Relaxed crystal structures

Ho2Ni2Cu (Immm), relaxed in r2SCAN:
{"group": "Immm", "cell": {"a": 4.119, "b": 5.248, "c": 7.972}, "sites": [["Ho", "4i", 0, 0, 0.2969], ["Ni", "4g", 0, 0.2681, 0], ["Cu", "2b", 0, 0.5, 0.5]]}

CuNiTe2 (P3m1), relaxed in r2SCAN:
{"group": "P3m1", "cell": {"a": 3.853, "c": 7.296}, "sites": [["Te", "1b", "1/3", "2/3", 0.269], ["Cu", "1c", "2/3", "1/3", 0.1016], ["Ni", "1b", "1/3", "2/3", 0.9154], ["Te", "1c", "2/3", "1/3", 0.7522]]}

NiCuAs2 (P-3m1), relaxed in r2SCAN:
{"group": "P-3m1", "cell": {"a": 3.73, "c": 4.992}, "sites": [["Ni", "1a", 0, 0, 0], ["Cu", "1b", 0, 0, 0.5], ["As", "2d", "1/3", "2/3", 0.2185]]}

NiCuBi2 (P-3m1), relaxed in r2SCAN:
{"group": "P-3m1", "cell": {"a": 4.241, "c": 5.211}, "sites": [["Ni", "1a", 0, 0, 0], ["Cu", "1b", 0, 0, 0.5], ["Bi", "2d", "1/3", "2/3", 0.23]]}
